Relaxed structures from a DFT study of a neutral In atom on Ga's site in clean GaN(0001)-2×2 with Ga adatoms, strained by −3.0% in its plane

They can include metastable forms and reference structures, such as a clean host or a free molecule. Learned potentials proposed many of the starting structures, and made any amorphous part.

A slab (B3F9Ga62H9InN60), relaxed in r2SCAN+rVV10 with the first 45 atoms held:
144
Lattice="10.675 0 0 -5.3375 9.2448 0 0 0 27.5" pbc="T T F"
F 0.489 0.077 6
F 2.491 1.078 6
F 7.694 1.926 6
F 5.827 3.159 6
F 7.829 4.16 6
F 2.357 5.007 6
F 0.489 6.241 6
F 2.491 7.241 6
F -2.98 8.089 6
B 1.779 0 6.457
B 7.117 3.082 6.457
B 1.779 6.163 6.457
H 7.117 0 6.987
H -0.89 1.541 6.987
H 4.448 1.541 6.987
H 1.779 3.082 6.987
H -0.89 4.622 6.987
H 4.448 4.622 6.987
H -3.558 6.163 6.987
H -0.89 7.704 6.987
H 4.448 7.704 6.987
N 1.779 0 7.997
N 7.117 0 7.997
N -0.89 1.541 7.997
N 4.448 1.541 7.997
N 1.779 3.082 7.997
N 7.117 3.082 7.997
N -0.89 4.622 7.997
N 4.448 4.622 7.997
N -3.558 6.163 7.997
N 1.779 6.163 7.997
N -0.89 7.704 7.997
N 4.448 7.704 7.997
Ga 3.558 0 8.648
Ga 8.896 0 8.648
Ga 0.89 1.541 8.648
Ga 6.227 1.541 8.648
Ga -1.779 3.082 8.648
Ga 3.558 3.082 8.648
Ga 0.89 4.622 8.648
Ga 6.227 4.622 8.648
Ga -1.779 6.163 8.648
Ga 3.558 6.163 8.648
Ga -4.448 7.704 8.648
Ga 0.89 7.704 8.648
N 3.564 0 10.588
N 8.895 0.001 10.58
N 0.887 1.546 10.585
N 6.225 1.536 10.588
N -1.774 3.081 10.588
N 3.558 3.082 10.58
N 0.888 4.617 10.588
N 6.224 4.627 10.585
N -1.779 6.164 10.58
N 3.564 6.162 10.588
N 0.886 7.709 10.585
N 6.226 7.699 10.588
Ga 1.779 0.002 11.265
Ga -0.887 1.542 11.278
Ga 4.448 1.54 11.277
Ga 1.778 3.079 11.28
Ga 7.115 3.083 11.265
Ga -0.889 4.622 11.276
Ga 4.45 4.622 11.28
Ga 1.778 6.165 11.263
Ga 7.115 6.161 11.278
Ga -0.887 7.705 11.28
Ga 4.448 7.704 11.276
Ga 1.777 9.243 11.28
N 1.778 0.005 13.209
N -0.884 1.54 13.214
N 4.447 1.542 13.212
N 1.779 3.077 13.217
N 7.113 3.085 13.209
N -0.89 4.624 13.21
N 4.452 4.62 13.218
N 1.776 6.168 13.206
N 7.115 6.158 13.214
N -0.885 7.704 13.217
N 4.447 7.705 13.21
N 1.777 9.241 13.217
Ga 3.557 0.001 13.897
Ga 8.896 0.001 13.895
Ga 0.89 1.539 13.919
Ga 6.227 1.542 13.897
Ga 3.559 3.081 13.902
Ga 8.894 3.081 13.891
Ga 0.891 4.624 13.89
Ga 6.228 4.621 13.919
Ga -1.78 6.164 13.895
Ga 3.556 6.163 13.89
Ga -4.446 7.705 13.891
Ga 0.891 7.702 13.919
N 3.559 0.003 15.831
N 8.896 0.002 15.825
N 6.224 1.541 15.831
N 3.56 3.079 15.835
N 8.895 3.08 15.822
N 0.891 4.624 15.822
N -1.781 6.165 15.825
N 3.556 6.163 15.822
N -4.446 7.704 15.822
N 0.889 1.541 15.877
N 6.228 4.623 15.877
N 0.89 7.703 15.877
Ga 7.13 0.022 16.529
Ga 4.448 1.54 16.543
Ga 9.759 1.541 16.531
Ga 1.79 3.105 16.528
Ga 7.131 3.06 16.529
Ga -0.889 4.622 16.518
Ga 4.422 4.625 16.528
Ga 1.793 6.14 16.532
Ga -3.545 6.187 16.531
Ga -0.915 7.703 16.529
Ga 4.448 7.704 16.518
Ga -3.547 9.222 16.529
N 4.448 1.541 18.435
N -0.889 4.622 18.394
N 4.448 7.704 18.395
N 7.138 0.032 18.488
N 9.745 1.541 18.493
N 7.139 3.05 18.489
N 1.795 3.116 18.488
N 4.41 4.627 18.488
N 1.8 6.128 18.494
N -3.538 6.198 18.494
N -0.928 7.701 18.488
N -3.542 9.21 18.488
Ga 0.889 1.54 18.874
Ga 6.227 4.623 18.874
Ga 0.89 7.703 18.875
Ga 3.562 0.005 19.294
Ga 6.221 1.54 19.294
Ga -1.768 3.101 19.288
Ga 3.561 3.077 19.288
Ga 0.868 4.623 19.29
Ga -1.768 6.144 19.287
Ga 3.57 6.183 19.29
Ga 6.205 7.704 19.289
Ga 3.57 9.226 19.286
Ga -0.891 4.623 20.978
Ga 4.448 7.706 20.978
In 4.445 1.545 21.23

A slab (B3F9Ga62H9InN60), relaxed in r2SCAN+rVV10 with the first 45 atoms held:
144
Lattice="10.675 0 0 -5.3375 9.2448 0 0 0 27.5" pbc="T T F"
F 0.489 0.077 6
F 2.491 1.078 6
F 7.694 1.926 6
F 5.827 3.159 6
F 7.829 4.16 6
F 2.357 5.007 6
F 0.489 6.241 6
F 2.491 7.241 6
F -2.98 8.089 6
B 1.779 0 6.457
B 7.117 3.082 6.457
B 1.779 6.163 6.457
H 7.117 0 6.987
H -0.89 1.541 6.987
H 4.448 1.541 6.987
H 1.779 3.082 6.987
H -0.89 4.622 6.987
H 4.448 4.622 6.987
H -3.558 6.163 6.987
H -0.89 7.704 6.987
H 4.448 7.704 6.987
N 1.779 0 7.997
N 7.117 0 7.997
N -0.89 1.541 7.997
N 4.448 1.541 7.997
N 1.779 3.082 7.997
N 7.117 3.082 7.997
N -0.89 4.622 7.997
N 4.448 4.622 7.997
N -3.558 6.163 7.997
N 1.779 6.163 7.997
N -0.89 7.704 7.997
N 4.448 7.704 7.997
Ga 3.558 0 8.648
Ga 8.896 0 8.648
Ga 0.89 1.541 8.648
Ga 6.227 1.541 8.648
Ga -1.779 3.082 8.648
Ga 3.558 3.082 8.648
Ga 0.89 4.622 8.648
Ga 6.227 4.622 8.648
Ga -1.779 6.163 8.648
Ga 3.558 6.163 8.648
Ga -4.448 7.704 8.648
Ga 0.89 7.704 8.648
N 3.564 0.001 10.588
N 8.895 0.001 10.58
N 0.888 1.546 10.585
N 6.224 1.536 10.588
N -1.775 3.081 10.588
N 3.558 3.082 10.58
N 0.889 4.616 10.588
N 6.223 4.627 10.585
N -1.78 6.164 10.58
N 3.564 6.161 10.588
N 0.887 7.708 10.585
N 6.226 7.7 10.588
Ga 1.779 0.003 11.265
Ga -0.886 1.542 11.278
Ga 4.448 1.541 11.279
Ga 1.779 3.079 11.282
Ga 7.114 3.084 11.265
Ga -0.888 4.621 11.274
Ga 4.45 4.621 11.282
Ga 1.779 6.164 11.264
Ga 7.114 6.16 11.278
Ga -0.888 7.706 11.278
Ga 4.448 7.702 11.274
Ga 1.776 9.244 11.278
N 1.777 0.007 13.209
N -0.883 1.541 13.214
N 4.446 1.543 13.214
N 1.782 3.076 13.22
N 7.112 3.087 13.209
N -0.887 4.623 13.208
N 4.451 4.618 13.22
N 1.777 6.166 13.208
N 7.113 6.157 13.214
N -0.886 7.706 13.215
N 4.447 7.702 13.208
N 1.776 9.243 13.215
Ga 3.557 0.003 13.897
Ga 8.896 0 13.888
Ga 0.891 1.542 13.922
Ga 6.226 1.543 13.897
Ga 3.559 3.08 13.912
Ga 8.893 3.082 13.887
Ga 0.893 4.622 13.895
Ga 6.225 4.622 13.923
Ga -1.78 6.163 13.888
Ga 3.557 6.16 13.895
Ga -4.447 7.706 13.887
Ga 0.891 7.702 13.913
N 3.558 0.003 15.832
N 8.897 0 15.816
N 6.225 1.543 15.832
N 3.561 3.077 15.846
N 8.893 3.082 15.818
N 0.894 4.618 15.826
N -1.78 6.162 15.816
N 3.56 6.157 15.826
N -4.447 7.707 15.818
N 0.889 1.545 15.882
N 6.224 4.626 15.882
N 0.891 7.702 15.87
Ga 7.133 0.02 16.516
Ga 9.754 1.542 16.521
Ga 7.13 3.064 16.524
Ga -0.889 4.622 16.514
Ga 1.793 6.139 16.524
Ga -3.543 6.191 16.521
Ga -0.915 7.7 16.516
Ga 4.448 7.703 16.514
Ga -3.55 9.225 16.524
Ga 4.448 1.541 16.557
Ga 1.798 3.105 16.557
Ga 4.418 4.618 16.557
N 4.478 1.489 18.438
N -0.91 4.631 18.392
N 4.451 7.726 18.392
N 7.153 0.022 18.475
N 9.719 1.544 18.481
N 1.747 3.119 18.502
N 7.138 3.063 18.494
N 4.432 4.669 18.502
N 1.796 6.134 18.485
N -3.528 6.222 18.482
N -0.927 7.683 18.475
N -3.553 9.217 18.494
Ga 0.86 1.544 18.856
Ga 6.24 4.65 18.856
Ga 0.888 7.708 18.862
Ga 6.232 1.538 19.228
Ga -1.779 9.239 19.228
Ga -1.766 3.106 19.288
Ga 0.846 4.636 19.27
Ga -1.774 6.147 19.288
Ga 3.569 6.207 19.27
Ga 6.2 7.705 19.288
Ga 3.57 9.232 19.288
In 3.548 3.1 19.726
Ga -0.896 4.632 20.982
Ga 4.442 7.715 20.982
Ga 4.669 1.158 21.078

A slab (B3F9Ga62H9InN60), relaxed in r2SCAN+rVV10 with the first 45 atoms held:
144
Lattice="10.675 0 0 -5.3375 9.2448 0 0 0 27.5" pbc="T T F"
F 0.489 0.077 6
F 2.491 1.078 6
F 7.694 1.926 6
F 5.827 3.159 6
F 7.829 4.16 6
F 2.357 5.007 6
F 0.489 6.241 6
F 2.491 7.241 6
F -2.98 8.089 6
B 1.779 0 6.457
B 7.117 3.082 6.457
B 1.779 6.163 6.457
H 7.117 0 6.987
H -0.89 1.541 6.987
H 4.448 1.541 6.987
H 1.779 3.082 6.987
H -0.89 4.622 6.987
H 4.448 4.622 6.987
H -3.558 6.163 6.987
H -0.89 7.704 6.987
H 4.448 7.704 6.987
N 1.779 0 7.997
N 7.117 0 7.997
N -0.89 1.541 7.997
N 4.448 1.541 7.997
N 1.779 3.082 7.997
N 7.117 3.082 7.997
N -0.89 4.622 7.997
N 4.448 4.622 7.997
N -3.558 6.163 7.997
N 1.779 6.163 7.997
N -0.89 7.704 7.997
N 4.448 7.704 7.997
Ga 3.558 0 8.648
Ga 8.896 0 8.648
Ga 0.89 1.541 8.648
Ga 6.227 1.541 8.648
Ga -1.779 3.082 8.648
Ga 3.558 3.082 8.648
Ga 0.89 4.622 8.648
Ga 6.227 4.622 8.648
Ga -1.779 6.163 8.648
Ga 3.558 6.163 8.648
Ga -4.448 7.704 8.648
Ga 0.89 7.704 8.648
N 3.564 -0.001 10.587
N 8.895 0 10.579
N 0.886 1.546 10.583
N 6.225 1.536 10.589
N -1.774 3.081 10.587
N 3.558 3.082 10.58
N 0.888 4.618 10.587
N 6.224 4.627 10.586
N -1.779 6.164 10.581
N 3.564 6.163 10.589
N 0.887 7.709 10.586
N 6.225 7.699 10.587
Ga 1.778 0.002 11.263
Ga -0.887 1.542 11.278
Ga 4.447 1.54 11.278
Ga 1.777 3.079 11.278
Ga 7.116 3.084 11.265
Ga -0.889 4.621 11.278
Ga 4.45 4.623 11.28
Ga 1.778 6.165 11.265
Ga 7.115 6.162 11.28
Ga -0.887 7.705 11.28
Ga 4.449 7.704 11.278
Ga 1.778 9.243 11.28
N 1.776 0.005 13.203
N -0.884 1.54 13.211
N 4.444 1.542 13.213
N 1.777 3.076 13.211
N 7.115 3.086 13.209
N -0.889 4.621 13.213
N 4.452 4.621 13.218
N 1.776 6.167 13.21
N 7.115 6.159 13.218
N -0.885 7.704 13.218
N 4.449 7.708 13.213
N 1.778 9.24 13.218
Ga 8.898 0.006 13.9
Ga 0.89 1.539 13.92
Ga 6.226 1.542 13.888
Ga 3.552 3.083 13.9
Ga 8.896 3.076 13.895
Ga 0.894 4.619 13.895
Ga 6.228 4.621 13.918
Ga -1.778 6.162 13.893
Ga 3.558 6.165 13.888
Ga -4.443 7.71 13.895
Ga 0.89 7.703 13.918
Ga -1.787 9.244 13.895
N 8.897 0.012 15.83
N 6.222 1.541 15.824
N 3.548 3.087 15.83
N 8.896 3.071 15.827
N 0.899 4.616 15.827
N -1.777 6.159 15.827
N 3.56 6.168 15.824
N -4.439 7.711 15.827
N -1.79 9.24 15.827
N 0.89 1.541 15.861
N 6.227 4.622 15.881
N 0.89 7.704 15.881
Ga 7.13 0.027 16.522
Ga 4.436 1.54 16.502
Ga 7.131 3.055 16.522
Ga -0.883 4.612 16.502
Ga 4.418 4.624 16.522
Ga 1.795 6.138 16.522
Ga -3.543 6.189 16.522
Ga -0.92 7.703 16.522
Ga 4.454 7.714 16.502
Ga 1.777 0.003 16.567
Ga -0.885 1.542 16.567
Ga 1.777 3.078 16.567
N 4.431 1.541 18.391
N -0.881 4.608 18.391
N 4.457 7.719 18.391
N 7.105 0.04 18.496
N 9.701 1.541 18.48
N 7.105 3.042 18.496
N 1.821 3.155 18.481
N 4.42 4.652 18.496
N -3.519 6.173 18.496
N 1.819 6.153 18.496
N -0.918 7.675 18.496
N -3.516 9.171 18.48
Ga 6.227 4.622 18.866
Ga 0.89 7.704 18.867
Ga 8.886 -0.001 19.235
Ga 3.564 3.09 19.235
Ga 8.886 3.083 19.237
Ga 0.893 4.632 19.237
Ga -4.444 7.695 19.237
Ga -1.773 9.237 19.237
Ga 6.166 1.541 19.273
Ga -1.749 6.111 19.272
Ga 3.589 6.216 19.273
In 0.89 1.541 19.556
Ga 4.336 1.542 20.967
Ga -0.835 4.527 20.967
Ga 4.503 7.8 20.967

A slab (B3F9Ga62H9InN60), relaxed in r2SCAN+rVV10 with the first 45 atoms held:
144
Lattice="10.675 0 0 -5.3375 9.2448 0 0 0 27.5" pbc="T T F"
F 0.489 0.077 6
F 2.491 1.078 6
F 7.694 1.926 6
F 5.827 3.159 6
F 7.829 4.16 6
F 2.357 5.007 6
F 0.489 6.241 6
F 2.491 7.241 6
F -2.98 8.089 6
B 1.779 0 6.457
B 7.117 3.082 6.457
B 1.779 6.163 6.457
H 7.117 0 6.987
H -0.89 1.541 6.987
H 4.448 1.541 6.987
H 1.779 3.082 6.987
H -0.89 4.622 6.987
H 4.448 4.622 6.987
H -3.558 6.163 6.987
H -0.89 7.704 6.987
H 4.448 7.704 6.987
N 1.779 0 7.997
N 7.117 0 7.997
N -0.89 1.541 7.997
N 4.448 1.541 7.997
N 1.779 3.082 7.997
N 7.117 3.082 7.997
N -0.89 4.622 7.997
N 4.448 4.622 7.997
N -3.558 6.163 7.997
N 1.779 6.163 7.997
N -0.89 7.704 7.997
N 4.448 7.704 7.997
Ga 3.558 0 8.648
Ga 8.896 0 8.648
Ga 0.89 1.541 8.648
Ga 6.227 1.541 8.648
Ga -1.779 3.082 8.648
Ga 3.558 3.082 8.648
Ga 0.89 4.622 8.648
Ga 6.227 4.622 8.648
Ga -1.779 6.163 8.648
Ga 3.558 6.163 8.648
Ga -4.448 7.704 8.648
Ga 0.89 7.704 8.648
N 3.564 0 10.591
N 8.897 0.001 10.58
N 0.885 1.546 10.583
N 6.225 1.536 10.591
N -1.772 3.081 10.587
N 3.558 3.082 10.583
N 0.887 4.62 10.587
N 6.225 4.629 10.583
N -1.781 6.163 10.58
N 3.562 6.164 10.587
N 0.887 7.707 10.583
N 6.225 7.697 10.587
Ga 1.774 0.002 11.261
Ga -0.887 1.542 11.283
Ga 4.448 1.54 11.284
Ga 1.773 3.08 11.276
Ga 7.118 3.087 11.261
Ga -0.889 4.622 11.278
Ga 4.452 4.627 11.276
Ga 1.778 6.165 11.268
Ga 7.115 6.161 11.283
Ga -0.885 7.701 11.276
Ga 4.448 7.704 11.277
Ga 1.779 9.239 11.276
N 1.766 0.004 13.202
N -0.885 1.54 13.222
N 4.447 1.542 13.231
N 1.767 3.078 13.21
N 7.119 3.095 13.201
N -0.89 4.624 13.211
N 4.457 4.63 13.21
N 1.776 6.168 13.214
N 7.115 6.158 13.222
N -0.881 7.694 13.21
N 4.447 7.705 13.211
N 1.783 9.232 13.21
Ga 8.898 -0.001 13.902
Ga 0.892 1.54 13.926
Ga 6.248 1.542 13.875
Ga -1.779 3.083 13.897
Ga 3.548 3.1 13.881
Ga 0.888 4.625 13.897
Ga 6.227 4.619 13.926
Ga -1.779 6.161 13.902
Ga 3.556 6.166 13.897
Ga 0.889 7.705 13.926
Ga 6.226 7.704 13.897
Ga -1.791 9.227 13.875
N 6.362 1.542 15.788
N -1.756 3.085 15.83
N 3.491 3.199 15.791
N 0.875 4.642 15.83
N -1.788 6.141 15.833
N 3.549 6.186 15.83
N 6.212 7.686 15.83
N -1.847 9.128 15.788
N 3.582 9.242 15.833
N 0.9 1.541 15.893
N 6.222 4.613 15.893
N 0.884 7.713 15.893
Ga 7.164 0.012 16.547
Ga 9.766 1.542 16.536
Ga 1.765 3.129 16.548
Ga 7.164 3.07 16.547
Ga -0.889 4.622 16.534
Ga 4.414 4.659 16.547
Ga 1.789 6.146 16.537
Ga -3.549 6.181 16.537
Ga -0.924 7.669 16.547
Ga 4.448 7.704 16.534
Ga -3.572 9.198 16.547
In 4.448 1.54 16.595
N -0.889 4.623 18.411
N 4.448 7.704 18.411
N 7.131 0.043 18.52
N 9.748 1.541 18.501
N 7.131 3.039 18.52
N 1.808 3.116 18.52
N 4.404 4.615 18.52
N 1.798 6.131 18.501
N -3.54 6.196 18.501
N -0.934 7.713 18.519
N -3.529 9.211 18.52
N 4.448 1.541 18.63
Ga 0.891 1.541 18.884
Ga 6.226 4.621 18.884
Ga 0.889 7.706 18.884
Ga -1.765 3.099 19.304
Ga 0.868 4.627 19.306
Ga -1.772 6.143 19.304
Ga 3.566 6.184 19.305
Ga 6.205 7.701 19.305
Ga 3.572 9.229 19.304
Ga 6.242 1.541 19.404
Ga 3.551 3.095 19.403
Ga -1.787 9.232 19.404
Ga -0.891 4.622 20.996
Ga 4.447 7.705 20.996
Ga 4.447 1.541 21.106

A slab (B3F9Ga62H9InN60), relaxed in r2SCAN+rVV10 with the first 45 atoms held:
144
Lattice="10.675 0 0 -5.3375 9.2448 0 0 0 27.5" pbc="T T F"
F 0.489 0.077 6
F 2.491 1.078 6
F 7.694 1.926 6
F 5.827 3.159 6
F 7.829 4.16 6
F 2.357 5.007 6
F 0.489 6.241 6
F 2.491 7.241 6
F -2.98 8.089 6
B 1.779 0 6.457
B 7.117 3.082 6.457
B 1.779 6.163 6.457
H 7.117 0 6.987
H -0.89 1.541 6.987
H 4.448 1.541 6.987
H 1.779 3.082 6.987
H -0.89 4.622 6.987
H 4.448 4.622 6.987
H -3.558 6.163 6.987
H -0.89 7.704 6.987
H 4.448 7.704 6.987
N 1.779 0 7.997
N 7.117 0 7.997
N -0.89 1.541 7.997
N 4.448 1.541 7.997
N 1.779 3.082 7.997
N 7.117 3.082 7.997
N -0.89 4.622 7.997
N 4.448 4.622 7.997
N -3.558 6.163 7.997
N 1.779 6.163 7.997
N -0.89 7.704 7.997
N 4.448 7.704 7.997
Ga 3.558 0 8.648
Ga 8.896 0 8.648
Ga 0.89 1.541 8.648
Ga 6.227 1.541 8.648
Ga -1.779 3.082 8.648
Ga 3.558 3.082 8.648
Ga 0.89 4.622 8.648
Ga 6.227 4.622 8.648
Ga -1.779 6.163 8.648
Ga 3.558 6.163 8.648
Ga -4.448 7.704 8.648
Ga 0.89 7.704 8.648
N 8.895 0 10.58
N 0.887 1.547 10.587
N 6.226 1.536 10.588
N -1.775 3.081 10.586
N 3.557 3.082 10.582
N 0.888 4.617 10.59
N 6.225 4.626 10.585
N -1.78 6.165 10.58
N 3.564 6.163 10.586
N 0.885 7.709 10.585
N 6.225 7.699 10.587
N -1.774 9.243 10.586
Ga 1.779 0.001 11.263
Ga -0.888 1.542 11.278
Ga 4.449 1.538 11.275
Ga 1.777 3.08 11.286
Ga 7.116 3.083 11.267
Ga -0.891 4.622 11.275
Ga 4.451 4.625 11.277
Ga 1.779 6.167 11.262
Ga 7.115 6.161 11.279
Ga -0.888 7.705 11.281
Ga 4.448 7.703 11.277
Ga 1.777 9.243 11.279
N 1.779 0.002 13.205
N -0.889 1.54 13.213
N 4.45 1.537 13.208
N 1.778 3.078 13.231
N 7.116 3.086 13.212
N -0.896 4.624 13.207
N 4.455 4.625 13.212
N 1.778 6.172 13.204
N 7.115 6.158 13.215
N -0.886 7.704 13.22
N 4.447 7.704 13.213
N 1.778 9.24 13.215
Ga 3.555 0.002 13.899
Ga 8.895 0.001 13.896
Ga 0.886 1.532 13.917
Ga 6.23 1.541 13.893
Ga -1.778 3.081 13.898
Ga 3.569 3.081 13.892
Ga 0.885 4.633 13.886
Ga 6.229 4.621 13.919
Ga -1.781 6.164 13.898
Ga 3.555 6.16 13.894
Ga -4.446 7.705 13.891
Ga 0.89 7.704 13.919
N 3.551 0.007 15.837
N 6.25 1.536 15.826
N -1.77 3.08 15.837
N 3.671 3.08 15.804
N 0.832 4.719 15.801
N -1.795 6.18 15.829
N 3.553 6.154 15.833
N 6.221 7.689 15.823
N 3.548 9.232 15.825
N 0.839 1.452 15.856
N 6.248 4.624 15.879
N 0.881 7.723 15.879
Ga 7.133 0.019 16.529
Ga 4.481 1.529 16.535
Ga 9.744 1.521 16.543
Ga 7.136 3.057 16.531
Ga -0.916 4.645 16.535
Ga 4.452 4.631 16.536
Ga -3.551 6.187 16.529
Ga 1.784 6.171 16.537
Ga -0.92 7.709 16.531
Ga 4.446 7.7 16.517
Ga -3.555 9.198 16.543
In 1.797 3.114 16.706
N 4.439 1.552 18.422
N -0.874 4.62 18.421
N 4.444 7.696 18.398
N 7.138 0.019 18.485
N 9.744 1.535 18.51
N 7.139 3.041 18.497
N 4.399 4.605 18.513
N 1.789 6.112 18.512
N -3.553 6.191 18.485
N -0.935 7.703 18.497
N -3.542 9.206 18.51
N 1.785 3.092 18.856
Ga 6.225 4.613 18.88
Ga 0.883 7.697 18.88
Ga 0.862 1.493 19.018
Ga 3.571 0.022 19.29
Ga 6.225 1.525 19.289
Ga -1.766 3.104 19.289
Ga -1.791 6.153 19.288
Ga 3.566 6.177 19.287
Ga 6.2 7.69 19.291
Ga 3.56 9.214 19.29
Ga 3.63 3.06 19.432
Ga 0.835 4.673 19.434
Ga 4.539 1.462 21.024
Ga -1.004 4.662 21.024
Ga 4.445 7.7 20.984

A slab (B3F9Ga62H9InN60), relaxed in r2SCAN+rVV10 with the first 45 atoms held:
144
Lattice="10.675 0 0 -5.3375 9.2448 0 0 0 27.5" pbc="T T F"
F 0.489 0.077 6
F 2.491 1.078 6
F 7.694 1.926 6
F 5.827 3.159 6
F 7.829 4.16 6
F 2.357 5.007 6
F 0.489 6.241 6
F 2.491 7.241 6
F -2.98 8.089 6
B 1.779 0 6.457
B 7.117 3.082 6.457
B 1.779 6.163 6.457
H 7.117 0 6.987
H -0.89 1.541 6.987
H 4.448 1.541 6.987
H 1.779 3.082 6.987
H -0.89 4.622 6.987
H 4.448 4.622 6.987
H -3.558 6.163 6.987
H -0.89 7.704 6.987
H 4.448 7.704 6.987
N 1.779 0 7.997
N 7.117 0 7.997
N -0.89 1.541 7.997
N 4.448 1.541 7.997
N 1.779 3.082 7.997
N 7.117 3.082 7.997
N -0.89 4.622 7.997
N 4.448 4.622 7.997
N -3.558 6.163 7.997
N 1.779 6.163 7.997
N -0.89 7.704 7.997
N 4.448 7.704 7.997
Ga 3.558 0 8.648
Ga 8.896 0 8.648
Ga 0.89 1.541 8.648
Ga 6.227 1.541 8.648
Ga -1.779 3.082 8.648
Ga 3.558 3.082 8.648
Ga 0.89 4.622 8.648
Ga 6.227 4.622 8.648
Ga -1.779 6.163 8.648
Ga 3.558 6.163 8.648
Ga -4.448 7.704 8.648
Ga 0.89 7.704 8.648
N 8.895 0.001 10.581
N 0.88 1.537 10.58
N 6.236 1.535 10.583
N -1.774 3.081 10.593
N 3.558 3.083 10.593
N 0.882 4.626 10.583
N 6.234 4.629 10.58
N -1.78 6.164 10.581
N 3.559 6.172 10.584
N 0.887 7.709 10.59
N 6.225 7.699 10.592
N -1.778 9.234 10.583
Ga 1.778 0.003 11.271
Ga 4.458 1.523 11.258
Ga 9.784 1.54 11.285
Ga 1.758 3.08 11.261
Ga 7.115 3.084 11.271
Ga -0.893 4.623 11.282
Ga 4.46 4.64 11.261
Ga -3.557 6.164 11.285
Ga 1.778 6.164 11.272
Ga -0.886 7.701 11.285
Ga 4.449 7.707 11.282
Ga 1.78 9.24 11.285
N 1.781 0.014 13.222
N 4.515 1.425 13.169
N 9.764 1.536 13.224
N 1.641 3.077 13.175
N 7.104 3.087 13.221
N -0.915 4.628 13.22
N 4.521 4.74 13.175
N -3.544 6.179 13.224
N 1.782 6.159 13.223
N -0.875 7.679 13.224
N 4.456 7.729 13.22
N 1.793 9.22 13.224
Ga 8.895 0.001 13.915
Ga 0.857 1.529 13.933
Ga 6.255 1.519 13.905
Ga 8.886 3.081 13.904
Ga 0.857 4.634 13.907
Ga 6.254 4.645 13.933
Ga -1.78 6.164 13.915
Ga 3.564 6.197 13.907
Ga -4.443 7.712 13.904
Ga 0.894 7.696 13.932
Ga -1.774 9.21 13.905
In 3.558 3.083 13.962
N 3.562 0.003 15.844
N 8.895 0.002 15.846
N 6.223 1.539 15.844
N 8.889 3.082 15.841
N 0.892 4.617 15.848
N -1.781 6.165 15.847
N 3.562 6.159 15.848
N -4.444 7.71 15.841
N 0.891 1.547 15.901
N 6.221 4.625 15.901
N 0.892 7.7 15.897
N 3.556 3.086 16.047
Ga 9.757 1.544 16.55
Ga -0.894 4.622 16.541
Ga 4.45 7.708 16.542
Ga 7.13 0.021 16.551
Ga 4.462 1.517 16.599
Ga 1.762 3.107 16.62
Ga 7.124 3.059 16.552
Ga 4.434 4.649 16.62
Ga 1.795 6.136 16.553
Ga -3.547 6.189 16.55
Ga -0.915 7.703 16.551
Ga -3.543 9.227 16.552
N -0.887 4.621 18.42
N 4.448 7.701 18.42
N 7.137 0.031 18.515
N 4.456 1.526 18.47
N 9.745 1.541 18.51
N 7.135 3.041 18.52
N 1.803 6.121 18.521
N -3.538 6.198 18.511
N -0.926 7.702 18.515
N -3.533 9.208 18.519
N 1.785 3.109 18.583
N 4.421 4.631 18.583
Ga 0.882 1.525 18.926
Ga 6.245 4.621 18.925
Ga 0.893 7.699 18.892
Ga 3.569 0.002 19.339
Ga 6.22 1.532 19.34
Ga -1.765 3.099 19.306
Ga 3.573 3.056 19.344
Ga 0.859 4.632 19.343
Ga -1.77 6.146 19.306
Ga 3.565 6.194 19.342
Ga 6.205 7.701 19.307
Ga 3.569 9.229 19.306
Ga 4.457 1.523 21.034
Ga -0.919 4.629 21.009
Ga 4.455 7.733 21.009
